Relaxed structures: Pnma LaFeO3(110) on R-3 NaBiO3(0001)

1 cell of LaFeO3(110) on 2 of NaBiO3(0001), with [001] along [1-210]; the film is strained by +0.8% and +0.8% in the plane and −0.5% along its normal. The learned potential PET-MAD placed the film on the substrate, for up to three pairs of terminations. DFT then relaxed up to 6 Å on each side of the interface, with the rest of the substrate held and the rest of the film rigid, and the same atoms of each slab alone.

The interface (16 Bi, 16 Fe, 16 La, 16 Na and 96 O atoms), relaxed in r2SCAN+rVV10:
160
Lattice="5.579 0 0 0 9.6631 0 0 0 53.76" pbc="T T F"
Na 2.788 4.829 7.223
Na 5.578 9.661 7.223
O 3.466 0.036 7.951
O 1.089 1.809 7.951
O 3.814 2.981 7.951
O 0.677 4.868 7.951
O 3.879 6.64 7.951
O 1.025 7.812 7.951
Bi 0.001 3.22 9.046
Bi 2.79 8.052 9.046
Bi 2.79 1.61 9.216
Bi 0.001 6.442 9.216
O 4.574 1.847 10.321
O 1.691 3.036 10.322
O 4.895 4.776 10.323
O 1.785 6.679 10.321
O 4.48 7.868 10.322
O 2.106 9.608 10.323
Na 2.788 4.83 11.34
Na 5.578 9.662 11.34
Na 0 3.221 12.211
Na 2.79 8.053 12.211
O 3.917 0.163 13.204
O 0.973 1.358 13.204
O 3.479 3.311 13.204
O 1.127 4.995 13.204
O 3.762 6.189 13.204
O 0.69 8.142 13.204
Bi 2.79 1.611 14.214
Bi 0 6.442 14.214
Bi 0 0 14.565
Bi 2.79 4.832 14.565
O 1.817 0.253 15.575
O 4.452 1.447 15.575
O 2.1 3.132 15.575
O 4.606 5.084 15.575
O 1.662 6.279 15.575
O 4.889 7.963 15.575
Na 0 3.221 16.568
Na 2.79 8.053 16.568
Na 2.79 1.611 17.422
Na 0 6.442 17.422
O 0.69 1.7 18.414
O 3.917 3.385 18.414
O 0.973 4.579 18.414
O 3.479 6.531 18.414
O 1.127 8.216 18.414
O 3.762 9.41 18.414
Bi 0 0 19.425
Bi 2.79 4.832 19.425
Bi 0 3.221 19.775
Bi 2.79 8.053 19.775
O 4.889 1.521 20.786
O 1.817 3.474 20.786
O 4.452 4.668 20.786
O 2.1 6.353 20.786
O 4.606 8.306 20.786
O 1.662 9.5 20.786
Na 0 6.437 21.75
Na 2.79 1.619 21.753
Na 0.01 0.018 22.614
Na 2.796 4.8 22.634
O 3.477 0.079 23.588
O 3.964 6.591 23.614
O 0.976 7.783 23.618
O 1.088 1.772 23.688
O 3.774 2.991 23.692
O 0.728 4.857 23.728
Bi 2.817 8.034 24.568
Bi 5.559 3.202 24.799
Bi 2.777 1.586 24.958
Bi 0.041 6.423 24.984
O 4.529 1.848 26.032
O 1.897 6.684 25.954
O 4.474 7.873 25.993
O 2.176 9.507 25.994
O 1.638 2.899 26.1
O 4.897 4.816 26.081
Na 0.066 0.071 26.88
Na 2.688 4.684 26.87
La 3.071 7.942 28.161
O 4.11 0.394 28.56
O 0.787 8.131 28.585
O 2.212 5.738 28.802
Fe 0.599 6.442 29.584
Fe 3.24 1.508 29.695
O 4.339 7.327 30.203
O 2.034 2.731 30.428
La 0.236 9.49 30.461
O 0.011 4.896 30.581
O 2.657 0.045 30.789
O 4.699 2.033 30.758
La 3.205 4.954 30.755
O 1.58 7.135 31.067
Fe 0.455 3.216 31.555
Fe 3.17 8.046 31.771
O 4.768 8.947 32.522
La 3.202 1.571 32.819
O 1.7 4.3 32.764
O 3.599 6.398 32.828
O 0.821 1.649 32.922
O 4.498 3.699 32.913
La 0.419 6.44 33.03
O 1.998 8.686 33.252
Fe 3.214 4.798 33.971
Fe 0.417 9.638 33.959
O 4.395 0.891 34.771
La 0.387 3.101 34.984
O 4.76 5.294 35.149
O 1.967 5.908 35.071
O 0.006 7.982 35.051
O 2.796 3.222 35.178
La 3.176 8.1 35.24
O 1.607 0.65 35.451
Fe 3.201 1.577 36.238
Fe 0.413 6.409 36.238
O 4.798 2.503 37.022
La 3.226 4.718 37.233
O 1.648 7.523 37.32
O 3.607 9.597 37.3
O 0.817 4.835 37.426
O 4.434 6.909 37.401
La 0.435 0.055 37.489
O 2.008 2.267 37.702
Fe 0.411 3.192 38.489
Fe 3.201 8.025 38.488
O 4.395 4.124 39.273
La 0.387 6.333 39.485
O 0.006 1.551 39.552
O 1.967 9.141 39.573
La 3.176 1.669 39.742
O 2.796 6.454 39.679
O 4.76 8.527 39.651
O 1.607 3.882 39.952
Fe 3.201 4.81 40.74
Fe 0.413 9.641 40.739
O 4.796 5.673 41.481
La 3.196 8.023 41.672
O 1.692 1.085 41.803
O 0.784 8.048 41.84
O 4.465 0.502 41.917
La 0.404 3.193 41.902
O 3.564 3.168 41.852
O 1.97 5.499 42.127
Fe 0.404 6.413 42.865
Fe 3.19 1.538 43.14
O 4.386 7.264 43.569
O 0.001 4.822 44.02
La 0.351 9.457 43.996
O 1.934 2.747 44.058
La 3.138 4.891 44.082
O 2.784 9.52 44.09
O 4.816 2.069 44.16
O 1.558 7.104 44.378
Fe 0.4 3.189 45.053
Fe 3.378 7.934 45.05
O 4.974 8.572 45.877
O 3.461 6.254 46.001
La 0.241 6.294 46.209
O 0.55 4.07 46.574

The strained slab of Pnma LaFeO3(110) alone (16 Fe, 16 La and 48 O atoms), relaxed in r2SCAN+rVV10:
80
Lattice="5.579 0 0 0 9.6631 0 0 0 32" pbc="T T F"
La 3.57 7.749 6.804
O 0.368 7.707 6.957
O 3.928 0.313 7.106
O 2.461 5.753 7.368
Fe 0.789 6.266 8.079
Fe 3.236 1.474 8.329
O 4.243 7.395 8.938
La 0.239 9.363 9.007
O 2.105 2.76 9.07
O 0.062 4.832 9.101
O 4.77 1.933 9.33
La 3.29 4.923 9.401
O 2.589 0.082 9.456
O 1.519 7.181 9.598
Fe 0.497 3.17 10.159
Fe 3.13 8.066 10.403
O 4.771 9.001 11.108
La 3.233 1.569 11.428
O 1.694 4.328 11.371
O 4.493 3.709 11.469
O 3.595 6.412 11.451
O 0.847 1.682 11.557
La 0.432 6.454 11.632
O 1.973 8.653 11.876
Fe 3.214 4.802 12.587
Fe 0.423 9.647 12.567
O 4.406 0.892 13.376
La 0.398 3.102 13.589
O 1.978 5.909 13.676
O 0.017 7.983 13.656
O 2.807 3.223 13.783
O 4.771 5.295 13.754
La 3.187 8.101 13.845
O 1.618 0.651 14.056
Fe 3.212 1.578 14.844
Fe 0.424 6.409 14.843
O 4.809 2.504 15.627
La 3.237 4.719 15.838
O 1.659 7.524 15.925
O 3.619 9.598 15.905
O 0.828 4.836 16.031
O 4.445 6.91 16.006
La 0.446 0.056 16.094
O 2.019 2.267 16.307
Fe 0.422 3.193 17.094
Fe 3.212 8.026 17.093
O 4.406 4.125 17.878
La 0.398 6.334 18.09
O 0.017 1.552 18.157
O 1.978 9.142 18.178
La 3.187 1.67 18.347
O 2.807 6.455 18.284
O 4.771 8.527 18.256
O 1.618 3.883 18.558
Fe 3.212 4.81 19.345
Fe 0.424 9.642 19.344
O 4.808 5.673 20.086
La 3.208 8.024 20.277
O 1.703 1.086 20.408
O 0.795 8.049 20.445
O 4.476 0.502 20.523
La 0.415 3.194 20.507
O 3.575 3.169 20.458
O 1.981 5.5 20.732
Fe 0.415 6.413 21.47
Fe 3.201 1.539 21.745
O 4.398 7.265 22.174
O 0.012 4.823 22.626
La 0.362 9.458 22.601
O 1.946 2.747 22.663
La 3.149 4.892 22.687
O 2.795 9.52 22.695
O 4.827 2.07 22.765
O 1.569 7.105 22.983
Fe 0.411 3.19 23.658
Fe 3.389 7.934 23.655
O 4.986 8.573 24.482
O 3.473 6.254 24.606
La 0.252 6.294 24.814
O 0.561 4.071 25.179

The interface (16 Bi, 16 Fe, 16 La, 16 Na and 96 O atoms), relaxed in r2SCAN+rVV10:
160
Lattice="5.579 0 0 0 9.6631 0 0 0 51.84" pbc="T T F"
Na 2.788 4.829 6.505
Na 5.578 9.661 6.505
O 3.466 0.036 7.233
O 1.089 1.809 7.234
O 3.814 2.981 7.233
O 0.677 4.868 7.233
O 3.879 6.64 7.234
O 1.025 7.812 7.233
Bi 0.001 3.22 8.329
Bi 2.79 8.052 8.329
Bi 2.79 1.61 8.499
Bi 0.001 6.442 8.499
O 4.574 1.847 9.604
O 1.691 3.036 9.604
O 4.895 4.776 9.605
O 1.785 6.679 9.604
O 4.48 7.868 9.604
O 2.106 9.608 9.605
Na 2.788 4.83 10.622
Na 5.578 9.662 10.622
Na 0 3.221 11.494
Na 2.79 8.053 11.494
O 3.917 0.163 12.486
O 0.973 1.358 12.486
O 3.479 3.311 12.486
O 1.127 4.995 12.486
O 3.762 6.189 12.486
O 0.69 8.142 12.486
Bi 2.79 1.611 13.497
Bi 0 6.442 13.497
Bi 0 0 13.847
Bi 2.79 4.832 13.847
O 1.817 0.253 14.858
O 4.452 1.447 14.858
O 2.1 3.132 14.858
O 4.606 5.084 14.858
O 1.662 6.279 14.858
O 4.889 7.963 14.858
Na 0 3.221 15.85
Na 2.79 8.053 15.85
Na 2.79 1.611 16.704
Na 0 6.442 16.704
O 0.69 1.7 17.697
O 3.917 3.385 17.697
O 0.973 4.579 17.697
O 3.479 6.531 17.697
O 1.127 8.216 17.697
O 3.762 9.41 17.697
Bi 0 0 18.707
Bi 2.79 4.832 18.707
Bi 0 3.221 19.058
Bi 2.79 8.053 19.058
O 4.889 1.521 20.068
O 1.817 3.474 20.068
O 4.452 4.668 20.068
O 2.1 6.353 20.068
O 4.606 8.306 20.068
O 1.662 9.5 20.068
Na 2.792 1.619 21.042
Na 0 6.435 21.052
Na 0.007 0.041 21.909
Na 2.801 4.8 21.912
O 3.475 0.077 22.897
O 1.146 1.794 22.944
O 3.82 2.99 22.946
O 3.907 6.589 22.928
O 0.947 7.816 22.938
O 0.73 4.921 22.975
Bi 2.781 8.053 23.896
Bi 0.039 3.224 24.027
Bi 2.821 1.611 24.25
Bi 5.577 6.446 24.281
O 4.6 1.86 25.277
O 1.722 2.997 25.33
O 4.978 4.778 25.331
O 1.813 6.732 25.317
O 4.396 7.876 25.287
O 2.123 9.557 25.296
Na 2.88 4.787 26.039
Na 5.5 0.039 26.181
La 2.74 8.022 27.534
O 3.921 0.449 27.845
O 0.407 8.06 27.799
O 3.7 5.913 27.851
Fe 5.36 6.508 28.694
Fe 2.816 1.472 28.875
O 1.436 2.617 29.325
La 2.856 4.743 29.786
O 1.562 6.754 29.817
O 2.243 9.578 29.812
La 5.442 9.65 29.811
O 5.256 4.879 29.873
O 4.32 7.563 29.899
O 4.089 2.196 30.068
Fe 0.109 3.153 30.754
Fe 2.701 7.981 30.916
O 1.564 4.067 31.744
O 0.436 1.493 31.895
La 0.027 6.256 31.92
O 3.962 9.174 32.006
O 3.173 6.397 32.084
O 1.201 8.395 32.106
La 2.828 1.658 32.193
O 4.355 3.818 32.311
Fe 5.577 9.609 33.111
Fe 2.795 4.771 33.163
O 1.197 5.708 33.936
La 2.768 7.918 34.149
O 4.348 1.062 34.236
O 2.387 3.135 34.215
O 1.562 0.448 34.314
O 5.176 8.039 34.343
La 5.556 3.254 34.405
O 3.987 5.466 34.616
Fe 2.793 1.562 35.403
Fe 0.003 6.394 35.403
O 1.599 7.319 36.187
La 0.028 9.535 36.398
O 4.028 2.677 36.485
O 0.409 4.75 36.465
O 1.235 2.063 36.566
O 3.197 9.652 36.591
La 2.816 4.872 36.654
O 4.388 7.083 36.867
Fe 0.002 3.178 37.653
Fe 2.792 8.009 37.654
O 1.197 8.94 38.438
La 2.768 1.487 38.65
O 4.348 4.294 38.738
O 2.387 6.368 38.717
O 5.176 1.608 38.844
O 1.562 3.68 38.815
La 5.556 6.486 38.907
O 3.987 8.699 39.117
Fe 2.793 4.795 39.904
Fe 0.003 9.626 39.905
O 1.549 0.911 40.74
La 0.031 3.088 40.832
O 4.008 5.989 40.89
O 0.389 8.008 40.939
O 1.187 5.234 41.028
O 3.194 3.237 41.128
La 2.828 8.12 41.121
O 4.336 0.677 41.291
Fe 5.509 6.423 42.065
Fe 2.853 1.582 42.214
O 1.291 2.52 42.953
O 4.98 4.875 43.194
O 1.521 6.795 43.151
O 4.387 7.633 43.161
O 2.487 9.54 43.181
La 0.029 0.038 43.3
La 2.619 4.704 43.251
O 4.191 2.169 43.709
Fe 5.573 3.298 44.102
Fe 2.514 7.966 44.326
O 1.022 4.283 45.203
O 0.881 8.516 45.166
La 5.479 6.449 45.255
O 3.213 6.625 45.373

The strained slab of Pnma LaFeO3(110) alone (16 Fe, 16 La and 48 O atoms), relaxed in r2SCAN+rVV10:
80
Lattice="5.579 0 0 0 9.6631 0 0 0 30.72" pbc="T T F"
O 0.436 7.893 6.533
La 2.71 7.967 6.598
O 3.816 0.424 6.658
O 3.701 5.9 6.695
Fe 5.348 6.461 7.529
Fe 2.762 1.444 7.725
O 1.367 2.574 8.165
La 5.412 0.031 8.597
La 2.836 4.68 8.552
O 2.193 9.524 8.642
O 5.238 4.864 8.728
O 1.597 6.73 8.661
O 4.321 7.603 8.698
O 4.048 2.182 8.91
Fe 0.089 3.146 9.622
Fe 2.716 7.966 9.801
O 1.578 4.061 10.571
O 0.434 1.478 10.723
La 0.04 6.25 10.755
O 3.969 9.18 10.83
O 3.204 6.401 10.935
La 2.823 1.657 11.049
O 1.215 8.378 10.968
O 4.368 3.801 11.161
Fe 0.003 9.604 11.945
Fe 2.805 4.773 11.996
O 1.207 5.71 12.771
La 2.778 7.92 12.983
O 1.572 0.45 13.149
O 4.358 1.064 13.071
O 2.397 3.137 13.05
La 5.567 3.256 13.24
O 5.186 8.041 13.177
O 3.997 5.468 13.45
Fe 2.803 1.564 14.237
Fe 0.013 6.396 14.238
O 1.61 7.321 15.022
La 0.038 9.537 15.233
O 4.039 2.679 15.32
O 0.419 4.753 15.299
O 1.246 2.065 15.4
O 3.208 9.654 15.426
La 2.826 4.874 15.489
O 4.398 7.085 15.701
Fe 0.012 3.18 16.488
Fe 2.802 8.011 16.489
O 1.207 8.942 17.272
La 2.778 1.489 17.485
O 4.358 4.296 17.573
O 2.397 6.37 17.552
O 5.186 1.61 17.679
O 1.572 3.682 17.65
La 5.567 6.488 17.741
O 3.997 8.701 17.952
Fe 2.803 4.796 18.739
Fe 0.013 9.628 18.74
O 1.559 0.913 19.575
La 0.041 3.09 19.667
O 4.018 5.991 19.725
O 0.399 8.01 19.774
O 1.197 5.236 19.862
O 3.204 3.239 19.962
La 2.838 8.122 19.955
O 4.346 0.679 20.125
Fe 5.519 6.425 20.9
Fe 2.863 1.584 21.049
O 1.301 2.522 21.788
O 4.99 4.877 22.028
O 1.531 6.797 21.986
O 4.397 7.635 21.996
O 2.497 9.542 22.016
La 0.039 0.04 22.135
La 2.629 4.706 22.086
O 4.202 2.171 22.544
Fe 0.004 3.3 22.936
Fe 2.524 7.968 23.16
O 1.032 4.285 24.038
O 0.891 8.518 24
La 5.49 6.45 24.09
O 3.223 6.628 24.208

The interface (16 Bi, 16 Fe, 16 La, 16 Na and 96 O atoms), relaxed in r2SCAN+rVV10:
160
Lattice="5.579 0 0 0 9.6631 0 0 0 51.84" pbc="T T F"
Na 2.788 4.829 6.516
Na 5.578 9.661 6.516
O 3.466 0.036 7.244
O 1.089 1.809 7.244
O 3.814 2.981 7.244
O 0.677 4.868 7.244
O 3.879 6.64 7.244
O 1.025 7.812 7.244
Bi 0.001 3.22 8.339
Bi 2.79 8.052 8.339
Bi 2.79 1.61 8.509
Bi 0.001 6.442 8.509
O 4.574 1.847 9.614
O 1.691 3.036 9.615
O 4.895 4.776 9.616
O 1.785 6.679 9.614
O 4.48 7.868 9.615
O 2.106 9.608 9.616
Na 2.788 4.83 10.633
Na 5.578 9.662 10.633
Na 0 3.221 11.504
Na 2.79 8.053 11.504
O 3.917 0.163 12.497
O 0.973 1.358 12.497
O 3.479 3.311 12.497
O 1.127 4.995 12.497
O 3.762 6.189 12.497
O 0.69 8.142 12.497
Bi 2.79 1.611 13.507
Bi 0 6.442 13.507
Bi 0 0 13.858
Bi 2.79 4.832 13.858
O 1.817 0.253 14.868
O 4.452 1.447 14.868
O 2.1 3.132 14.868
O 4.606 5.084 14.868
O 1.662 6.279 14.868
O 4.889 7.963 14.868
Na 0 3.221 15.861
Na 2.79 8.053 15.861
Na 2.79 1.611 16.715
Na 0 6.442 16.715
O 0.69 1.7 17.707
O 3.917 3.385 17.707
O 0.973 4.579 17.707
O 3.479 6.531 17.707
O 1.127 8.216 17.707
O 3.762 9.41 17.707
Bi 0 0 18.718
Bi 2.79 4.832 18.718
Bi 0 3.221 19.068
Bi 2.79 8.053 19.068
O 4.889 1.521 20.079
O 1.817 3.474 20.079
O 4.452 4.668 20.079
O 2.1 6.353 20.079
O 4.606 8.306 20.079
O 1.662 9.5 20.079
Na 2.789 1.619 21.046
Na 0.002 6.436 21.045
Na 0.013 0.014 21.907
Na 2.799 4.801 21.925
O 3.479 0.073 22.884
O 3.965 6.59 22.912
O 0.98 7.787 22.916
O 1.095 1.768 22.973
O 3.777 2.993 22.986
O 0.734 4.858 23.019
Bi 2.82 8.033 23.873
Bi 5.567 3.197 24.086
Bi 2.783 1.58 24.249
Bi 0.043 6.425 24.277
O 1.895 6.69 25.248
O 4.536 1.841 25.32
O 4.473 7.866 25.299
O 2.187 9.509 25.302
O 1.641 2.889 25.385
O 4.916 4.81 25.372
Na 2.716 4.679 26.075
Na 0.075 0.075 26.203
La 3.049 7.953 27.484
O 4.168 0.379 27.913
O 0.768 8.113 27.881
O 2.229 5.687 27.986
Fe 0.594 6.379 28.767
Fe 3.137 1.439 28.979
O 1.793 2.596 29.437
O 4.362 7.313 29.549
O 5.559 4.842 29.832
La 0.156 9.478 29.811
La 3.181 4.819 29.902
O 2.559 9.604 29.987
O 4.463 2.109 30.138
O 1.637 6.941 30.223
Fe 0.459 3.105 30.791
Fe 3.07 7.98 30.986
O 1.887 4.08 31.797
O 4.463 9.042 31.949
O 0.799 1.498 32.018
La 0.34 6.24 32.088
O 3.533 6.356 32.134
La 3.185 1.595 32.238
O 1.678 8.403 32.329
O 4.689 3.782 32.373
Fe 3.141 4.713 33.232
Fe 0.396 9.594 33.18
O 1.548 5.66 34.015
La 3.119 7.869 34.228
O 4.699 1.014 34.315
O 2.738 3.087 34.295
O 1.913 0.399 34.393
O 5.527 7.99 34.422
La 0.329 3.205 34.484
O 4.339 5.418 34.695
Fe 3.145 1.514 35.482
Fe 0.354 6.346 35.482
O 1.951 7.271 36.266
O 0.76 4.702 36.544
La 0.379 9.486 36.477
O 1.587 2.014 36.645
O 4.38 2.628 36.564
La 3.167 4.823 36.733
O 3.549 9.603 36.67
O 4.74 7.035 36.946
Fe 0.353 3.13 37.732
Fe 3.143 7.961 37.733
O 1.548 8.892 38.517
La 3.119 1.438 38.729
O 4.699 4.246 38.817
O 2.738 6.319 38.796
O 5.527 1.559 38.923
O 1.913 3.632 38.894
La 0.329 6.438 38.986
O 4.339 8.65 39.196
Fe 3.145 4.746 39.983
Fe 0.354 9.578 39.984
O 1.87 0.844 40.87
La 0.391 3.044 40.928
O 4.397 5.906 40.899
O 0.723 7.959 41.007
O 3.574 3.166 41.153
O 1.598 5.23 41.183
La 3.137 8.091 41.158
O 4.637 0.588 41.387
Fe 0.249 6.361 42.126
Fe 3.257 1.615 42.36
O 1.707 2.561 43.04
O 4.493 7.457 42.989
O 5.29 4.841 43.324
La 0.437 9.611 43.295
La 2.937 4.899 43.386
O 1.559 6.922 43.424
O 2.816 9.53 43.463
O 4.631 2.094 43.71
Fe 0.369 3.258 44.175
Fe 3.577 8.145 44.495
O 5.245 8.699 45.244
O 1.339 4.258 45.323
La 0.329 6.401 45.338
O 3.407 6.519 45.362

The strained slab of Pnma LaFeO3(110) alone (16 Fe, 16 La and 48 O atoms), relaxed in r2SCAN+rVV10:
80
Lattice="5.579 0 0 0 9.6631 0 0 0 30.72" pbc="T T F"
La 3.094 7.95 6.529
O 4.136 0.391 6.595
O 0.779 8.004 6.65
O 2.31 5.667 6.704
Fe 0.669 6.289 7.505
Fe 3.134 1.408 7.72
O 1.771 2.531 8.219
O 4.425 7.322 8.399
La 0.171 9.491 8.529
La 3.191 4.73 8.616
O 5.566 4.796 8.566
O 2.555 9.473 8.613
O 4.453 2.069 8.901
O 1.732 6.837 8.967
Fe 0.459 3.074 9.565
Fe 3.083 7.95 9.801
O 1.897 4.074 10.551
O 4.431 9.088 10.711
O 0.813 1.482 10.768
La 0.356 6.215 10.815
O 3.557 6.368 10.935
La 3.195 1.614 11.019
O 4.695 3.775 11.127
O 1.649 8.391 11.056
Fe 0.389 9.591 11.936
Fe 3.145 4.728 11.995
O 1.551 5.673 12.772
La 3.122 7.882 12.984
O 1.916 0.413 13.15
O 4.702 1.027 13.072
O 2.741 3.1 13.051
La 0.332 3.219 13.241
O 5.53 8.004 13.178
O 4.341 5.431 13.451
Fe 3.147 1.527 14.238
Fe 0.357 6.359 14.239
O 1.954 7.284 15.023
La 0.382 9.499 15.234
O 4.383 2.642 15.321
O 0.763 4.715 15.3
O 1.59 2.027 15.401
O 3.552 9.617 15.427
La 3.17 4.837 15.49
O 4.742 7.048 15.702
Fe 0.356 3.143 16.489
Fe 3.146 7.974 16.49
O 1.551 8.905 17.273
La 3.122 1.451 17.486
O 4.702 4.259 17.573
O 2.741 6.332 17.553
O 5.53 1.573 17.68
O 1.916 3.645 17.651
La 0.332 6.451 17.742
O 4.341 8.663 17.953
Fe 3.147 4.759 18.74
Fe 0.357 9.591 18.741
O 1.873 0.857 19.627
La 0.394 3.057 19.685
O 4.4 5.92 19.655
O 0.726 7.972 19.764
O 3.577 3.179 19.91
O 1.601 5.243 19.94
La 3.14 8.104 19.915
O 4.64 0.601 20.144
Fe 0.252 6.374 20.883
Fe 3.26 1.628 21.116
O 4.496 7.47 21.746
O 1.71 2.574 21.797
La 2.94 4.912 22.143
O 5.293 4.854 22.081
La 0.44 9.625 22.052
O 1.562 6.936 22.181
O 2.819 9.543 22.22
O 4.634 2.107 22.467
Fe 0.372 3.271 22.932
Fe 3.58 8.158 23.252
O 5.248 8.712 24.001
O 1.342 4.272 24.08
La 0.332 6.414 24.095
O 3.41 6.532 24.119
